Relaxed surfaces of Cu3Au4 (I4/mmm)

Miller indices refer to the conventional cell with roughly a = 2.9 Å, c = 25.4 Å. A slab's termination, or an adsorbate's site, needn't be the most stable one. Unless it was free, the lattice is the bulk crystal's, which may come from another functional.

A (107) slab (16 Au and 12 Cu atoms), relaxed in r2SCAN:
28
Lattice="2.8569 0 0 -1.4284 16.2767 0 0 0 21.2036" pbc="T T F"
Au 0.005 9.989 7.077
Au 0.006 0.854 7.196
Au 0.005 5.417 7.172
Cu 1.434 12.273 7.202
Au 0.007 14.583 7.175
Cu 1.434 7.694 7.345
Cu 1.434 3.105 7.401
Cu 1.431 10.509 9.247
Cu 1.431 5.959 9.337
Cu 1.43 1.372 9.377
Au 0.002 12.765 9.387
Au 0.003 3.671 9.617
Au 0.003 8.242 9.568
Au 1.431 15.387 9.715
Au -0.003 10.627 11.489
Au -0.003 1.497 11.635
Au -0.003 6.067 11.586
Cu 1.427 8.366 11.827
Au 1.427 13.25 11.817
Cu 1.426 3.779 11.866
Cu -0.002 15.506 11.956
Cu 1.423 6.633 13.803
Cu 1.423 2.044 13.859
Au -0.005 4.321 14.031
Au -0.006 8.884 14.007
Au 1.422 11.432 14.028
Cu -0.006 13.742 14.002
Au 1.423 16.026 14.127

A (107) slab with H added as an adsorbate (48 Au, 36 Cu and 1 H atoms), relaxed in r2SCAN with the first 42 atoms held:
85
Lattice="8.5706 0 0 -1.4284 16.2767 0 0 0 21.2036" pbc="T T F"
Au 0.005 9.989 5.827
Au 2.862 9.989 5.827
Au 5.719 9.989 5.827
Au 0.006 0.854 5.946
Au 2.862 0.854 5.946
Au 5.719 0.854 5.946
Au 0.005 5.417 5.922
Au 2.862 5.417 5.922
Au 5.719 5.417 5.922
Au 0.007 14.583 5.925
Au 2.864 14.583 5.925
Au 5.72 14.583 5.925
Cu 1.434 12.273 5.952
Cu 4.291 12.273 5.952
Cu 7.148 12.273 5.952
Cu 1.434 7.694 6.095
Cu 4.291 7.694 6.095
Cu 7.148 7.694 6.095
Cu 1.434 3.105 6.151
Cu 4.291 3.105 6.151
Cu 7.148 3.105 6.151
Cu 1.431 10.509 7.997
Cu 4.287 10.509 7.997
Cu 7.144 10.509 7.997
Cu 1.43 1.372 8.127
Cu 4.287 1.372 8.127
Cu 7.144 1.372 8.127
Cu 1.431 5.959 8.087
Cu 4.287 5.959 8.087
Cu 7.144 5.959 8.087
Au 0.002 12.765 8.137
Au 2.859 12.765 8.137
Au 5.716 12.765 8.137
Au 0.003 8.242 8.318
Au 2.86 8.242 8.318
Au 5.717 8.242 8.318
Au 0.003 3.671 8.367
Au 2.86 3.671 8.367
Au 5.717 3.671 8.367
Au 1.431 15.387 8.465
Au 4.288 15.387 8.465
Au 7.145 15.387 8.465
Au -0.001 10.625 10.234
Au 2.857 10.624 10.235
Au 5.712 10.624 10.237
Au -0.002 6.036 10.344
Au 2.855 6.065 10.334
Au 5.711 6.065 10.335
Au -0.002 1.481 10.363
Au 2.841 1.497 10.411
Au 5.725 1.498 10.412
Cu 1.43 3.77 10.605
Cu 4.282 3.767 10.604
Cu 7.138 3.772 10.605
Cu 1.425 8.364 10.565
Cu 4.284 8.358 10.572
Cu 7.144 8.364 10.565
Au 1.425 13.245 10.559
Au 4.28 13.246 10.559
Au 7.139 13.244 10.564
Cu 0 15.497 10.699
Cu 2.853 15.502 10.691
Cu 5.711 15.497 10.698
Cu 1.412 6.649 12.539
Cu 4.279 6.646 12.539
Cu 7.15 6.651 12.538
Cu 1.38 2.023 12.639
Cu 4.281 2.043 12.606
Cu 7.18 2.024 12.639
Au -0.003 8.901 12.744
Au 2.85 8.883 12.745
Au 5.714 8.881 12.744
Cu 0.017 13.719 12.747
Cu 2.852 13.734 12.74
Cu 5.686 13.72 12.745
Au 2.866 4.33 12.759
Au 5.695 4.331 12.756
Au -0.003 4.399 12.808
Au 1.428 11.428 12.768
Au 4.279 11.415 12.761
Au 7.135 11.433 12.77
Au 1.426 16.019 12.86
Au 4.279 16.017 12.858
Au 7.138 15.952 12.867
H -0.007 2.69 13.502

A (107) slab with H added as an adsorbate (48 Au, 36 Cu and 1 H atoms), relaxed in r2SCAN with the first 42 atoms held:
85
Lattice="8.5706 0 0 -1.4284 16.2767 0 0 0 21.2036" pbc="T T F"
Au 0.005 9.989 5.827
Au 2.862 9.989 5.827
Au 5.719 9.989 5.827
Au 0.006 0.854 5.946
Au 2.862 0.854 5.946
Au 5.719 0.854 5.946
Au 0.005 5.417 5.922
Au 2.862 5.417 5.922
Au 5.719 5.417 5.922
Au 0.007 14.583 5.925
Au 2.864 14.583 5.925
Au 5.72 14.583 5.925
Cu 1.434 12.273 5.952
Cu 4.291 12.273 5.952
Cu 7.148 12.273 5.952
Cu 1.434 7.694 6.095
Cu 4.291 7.694 6.095
Cu 7.148 7.694 6.095
Cu 1.434 3.105 6.151
Cu 4.291 3.105 6.151
Cu 7.148 3.105 6.151
Cu 1.431 10.509 7.997
Cu 4.287 10.509 7.997
Cu 7.144 10.509 7.997
Cu 1.43 1.372 8.127
Cu 4.287 1.372 8.127
Cu 7.144 1.372 8.127
Cu 1.431 5.959 8.087
Cu 4.287 5.959 8.087
Cu 7.144 5.959 8.087
Au 0.002 12.765 8.137
Au 2.859 12.765 8.137
Au 5.716 12.765 8.137
Au 0.003 8.242 8.318
Au 2.86 8.242 8.318
Au 5.717 8.242 8.318
Au 0.003 3.671 8.367
Au 2.86 3.671 8.367
Au 5.717 3.671 8.367
Au 1.431 15.387 8.465
Au 4.288 15.387 8.465
Au 7.145 15.387 8.465
Au -0.001 10.616 10.243
Au 2.841 10.622 10.25
Au -0.001 6.054 10.332
Au 2.853 6.055 10.331
Au 5.713 6.055 10.331
Au 5.727 10.622 10.25
Au -0.001 1.487 10.379
Au 2.854 1.485 10.38
Au 5.711 1.487 10.382
Au 4.282 13.243 10.54
Cu 1.428 3.766 10.611
Cu 4.283 3.768 10.61
Cu 7.141 3.768 10.61
Cu 4.283 8.35 10.563
Cu 1.428 8.354 10.568
Cu 7.14 8.353 10.567
Au 1.422 13.235 10.563
Au 7.141 13.234 10.564
Cu -0.004 15.48 10.707
Cu 2.855 15.493 10.698
Cu 5.713 15.493 10.698
Cu 1.436 6.604 12.538
Cu 4.28 6.602 12.539
Cu 7.126 6.602 12.539
Cu 1.421 2.032 12.595
Cu 4.275 2.035 12.596
Cu 7.145 2.035 12.595
Au -0.005 8.836 12.732
Au 2.858 8.844 12.743
Au 5.707 8.842 12.741
Cu 2.885 13.753 12.726
Cu 5.675 13.754 12.726
Au -0.003 4.307 12.773
Au 2.854 4.3 12.773
Au 5.708 4.298 12.773
Au 1.502 11.402 12.848
Au 4.277 11.412 12.751
Cu -0.005 13.742 12.77
Au 7.053 11.404 12.851
Au 1.424 16.017 12.86
Au 4.281 16.04 12.863
Au 7.137 16.018 12.86
H -0.009 12.142 13.582

A (107) slab with H added as an adsorbate (48 Au, 36 Cu and 1 H atoms), relaxed in r2SCAN with the first 42 atoms held:
85
Lattice="8.5706 0 0 -1.4284 16.2767 0 0 0 21.2036" pbc="T T F"
Au 0.005 9.989 5.827
Au 2.862 9.989 5.827
Au 5.719 9.989 5.827
Au 0.006 0.854 5.946
Au 2.862 0.854 5.946
Au 5.719 0.854 5.946
Au 0.005 5.417 5.922
Au 2.862 5.417 5.922
Au 5.719 5.417 5.922
Au 0.007 14.583 5.925
Au 2.864 14.583 5.925
Au 5.72 14.583 5.925
Cu 1.434 12.273 5.952
Cu 4.291 12.273 5.952
Cu 7.148 12.273 5.952
Cu 1.434 7.694 6.095
Cu 4.291 7.694 6.095
Cu 7.148 7.694 6.095
Cu 1.434 3.105 6.151
Cu 4.291 3.105 6.151
Cu 7.148 3.105 6.151
Cu 1.431 10.509 7.997
Cu 4.287 10.509 7.997
Cu 7.144 10.509 7.997
Cu 1.43 1.372 8.127
Cu 4.287 1.372 8.127
Cu 7.144 1.372 8.127
Cu 1.431 5.959 8.087
Cu 4.287 5.959 8.087
Cu 7.144 5.959 8.087
Au 0.002 12.765 8.137
Au 2.859 12.765 8.137
Au 5.716 12.765 8.137
Au 0.003 8.242 8.318
Au 2.86 8.242 8.318
Au 5.717 8.242 8.318
Au 0.003 3.671 8.367
Au 2.86 3.671 8.367
Au 5.717 3.671 8.367
Au 1.431 15.387 8.465
Au 4.288 15.387 8.465
Au 7.145 15.387 8.465
Au 5.712 10.604 10.23
Au -0.002 6.051 10.329
Au 2.855 6.051 10.329
Au 5.711 6.063 10.33
Au 0.014 10.632 10.268
Au 2.839 10.631 10.268
Au -0.002 1.485 10.382
Au 2.854 1.488 10.383
Au 5.71 1.485 10.382
Cu 1.425 3.767 10.611
Cu 4.287 3.769 10.61
Cu 7.137 3.769 10.611
Cu 1.426 8.358 10.571
Cu 4.273 8.361 10.568
Cu 7.151 8.36 10.567
Au 1.423 13.214 10.582
Au 4.28 13.243 10.557
Au 7.138 13.241 10.555
Cu 0.004 15.485 10.701
Cu 2.845 15.485 10.7
Cu 5.711 15.493 10.696
Cu 1.424 6.606 12.536
Cu 4.289 6.608 12.537
Cu 7.129 6.61 12.536
Cu 1.423 2.034 12.596
Cu 4.278 2.035 12.596
Cu 7.14 2.039 12.595
Au -0.007 8.842 12.743
Au 2.856 8.841 12.745
Au 5.71 8.858 12.741
Au 4.301 11.418 12.749
Cu 5.71 13.748 12.733
Cu -0.048 13.755 12.742
Cu 2.891 13.755 12.742
Au -0.004 4.308 12.773
Au 2.853 4.307 12.771
Au 5.71 4.304 12.774
Au 7.114 11.42 12.751
Au 1.422 11.463 12.836
Au 1.423 16.015 12.862
Au 4.283 16.032 12.864
Au 7.135 16.033 12.865
H 1.421 11.433 14.424

A (107) slab with O2H added as an adsorbate (48 Au, 36 Cu, 1 H and 2 O atoms), relaxed in r2SCAN with the first 42 atoms held:
87
Lattice="8.5706 0 0 -1.4284 16.2767 0 0 0 21.2036" pbc="T T F"
Au 0.005 9.989 5.827
Au 2.862 9.989 5.827
Au 5.719 9.989 5.827
Au 0.006 0.854 5.946
Au 2.862 0.854 5.946
Au 5.719 0.854 5.946
Au 0.005 5.417 5.922
Au 2.862 5.417 5.922
Au 5.719 5.417 5.922
Au 0.007 14.583 5.925
Au 2.864 14.583 5.925
Au 5.72 14.583 5.925
Cu 1.434 12.273 5.952
Cu 4.291 12.273 5.952
Cu 7.148 12.273 5.952
Cu 1.434 7.694 6.095
Cu 4.291 7.694 6.095
Cu 7.148 7.694 6.095
Cu 1.434 3.105 6.151
Cu 4.291 3.105 6.151
Cu 7.148 3.105 6.151
Cu 1.431 10.509 7.997
Cu 4.287 10.509 7.997
Cu 7.144 10.509 7.997
Cu 1.43 1.372 8.127
Cu 4.287 1.372 8.127
Cu 7.144 1.372 8.127
Cu 1.431 5.959 8.087
Cu 4.287 5.959 8.087
Cu 7.144 5.959 8.087
Au 0.002 12.765 8.137
Au 2.859 12.765 8.137
Au 5.716 12.765 8.137
Au 0.003 8.242 8.318
Au 2.86 8.242 8.318
Au 5.717 8.242 8.318
Au 0.003 3.671 8.367
Au 2.86 3.671 8.367
Au 5.717 3.671 8.367
Au 1.431 15.387 8.465
Au 4.288 15.387 8.465
Au 7.145 15.387 8.465
Au -0.003 10.628 10.214
Au 2.86 10.627 10.217
Au 5.713 10.62 10.221
Au -0.003 6.076 10.328
Au 2.854 6.073 10.329
Au 5.713 6.071 10.326
Au -0.008 1.499 10.371
Au 2.849 1.49 10.402
Au 5.711 1.504 10.369
Cu 1.421 3.794 10.604
Cu 4.278 3.791 10.603
Cu 7.144 3.787 10.608
Cu 1.428 8.368 10.575
Cu 4.284 8.366 10.573
Cu 7.142 8.37 10.571
Au 4.271 13.25 10.566
Au 7.167 13.253 10.583
Au 1.432 13.28 10.657
Cu 0.007 15.506 10.72
Cu 2.839 15.504 10.723
Cu 5.704 15.488 10.681
Cu 1.422 6.614 12.545
Cu 4.287 6.612 12.541
Cu 7.13 6.618 12.544
Cu 1.355 2.116 12.591
Cu 4.324 2.097 12.59
Cu 7.123 2.093 12.591
Au 1.425 11.293 12.663
Au 4.306 11.339 12.735
Au 7.131 11.365 12.744
Cu 5.719 13.735 12.727
Au 2.847 4.331 12.773
Au 5.705 4.346 12.767
Au -0.014 4.357 12.777
Au -0.011 8.829 12.764
Au 2.862 8.819 12.764
Au 5.714 8.84 12.76
Cu -0.152 13.699 12.831
Cu 3.051 13.663 12.811
Au 4.285 16.066 12.842
Au 7.086 16.095 12.821
Au 1.419 16.242 12.875
O 0.824 14.482 14.33
O 2.119 13.806 14.63
H 1.816 12.942 14.951

A (107) slab with O2H added as an adsorbate (48 Au, 36 Cu, 1 H and 2 O atoms), relaxed in r2SCAN with the first 42 atoms held:
87
Lattice="8.5706 0 0 -1.4284 16.2767 0 0 0 21.2036" pbc="T T F"
Au 0.005 9.989 5.827
Au 2.862 9.989 5.827
Au 5.719 9.989 5.827
Au 0.006 0.854 5.946
Au 2.862 0.854 5.946
Au 5.719 0.854 5.946
Au 0.005 5.417 5.922
Au 2.862 5.417 5.922
Au 5.719 5.417 5.922
Au 0.007 14.583 5.925
Au 2.864 14.583 5.925
Au 5.72 14.583 5.925
Cu 1.434 12.273 5.952
Cu 4.291 12.273 5.952
Cu 7.148 12.273 5.952
Cu 1.434 7.694 6.095
Cu 4.291 7.694 6.095
Cu 7.148 7.694 6.095
Cu 1.434 3.105 6.151
Cu 4.291 3.105 6.151
Cu 7.148 3.105 6.151
Cu 1.431 10.509 7.997
Cu 4.287 10.509 7.997
Cu 7.144 10.509 7.997
Cu 1.43 1.372 8.127
Cu 4.287 1.372 8.127
Cu 7.144 1.372 8.127
Cu 1.431 5.959 8.087
Cu 4.287 5.959 8.087
Cu 7.144 5.959 8.087
Au 0.002 12.765 8.137
Au 2.859 12.765 8.137
Au 5.716 12.765 8.137
Au 0.003 8.242 8.318
Au 2.86 8.242 8.318
Au 5.717 8.242 8.318
Au 0.003 3.671 8.367
Au 2.86 3.671 8.367
Au 5.717 3.671 8.367
Au 1.431 15.387 8.465
Au 4.288 15.387 8.465
Au 7.145 15.387 8.465
Au -0.002 10.629 10.233
Au 2.858 10.626 10.229
Au 5.714 10.632 10.232
Au -0.003 6.077 10.329
Au 2.859 6.06 10.319
Au 5.708 6.058 10.318
Au 0 1.488 10.43
Au 2.835 1.51 10.417
Au 5.728 1.506 10.412
Au 4.279 13.256 10.55
Cu 1.394 3.772 10.638
Cu 4.283 3.766 10.599
Cu 7.17 3.771 10.635
Cu 1.431 8.375 10.566
Cu 4.289 8.366 10.57
Cu 7.133 8.374 10.566
Au 1.429 13.247 10.55
Au 7.14 13.245 10.568
Cu 0.005 15.504 10.692
Cu 2.851 15.514 10.679
Cu 5.712 15.507 10.691
Cu 1.514 6.693 12.535
Cu 4.282 6.665 12.532
Cu 7.045 6.697 12.536
Cu 4.286 2.036 12.603
Cu 1.503 2.008 12.669
Cu 7.065 2.015 12.653
Au 2.866 4.344 12.748
Au -0.004 8.879 12.739
Au 2.862 8.915 12.746
Cu 2.852 13.699 12.743
Au 5.695 4.347 12.752
Au -0.009 4.581 12.765
Au 5.706 8.922 12.753
Au 1.427 11.405 12.765
Au 4.276 11.411 12.758
Au 7.143 11.423 12.772
Cu 0.057 13.665 12.756
Cu 5.655 13.669 12.753
Au 7.142 15.803 12.857
Au 1.442 15.966 12.859
Au 4.271 15.968 12.857
O -0.001 1.99 13.966
O 0.079 3.114 14.957
H 7.83 2.964 15.451
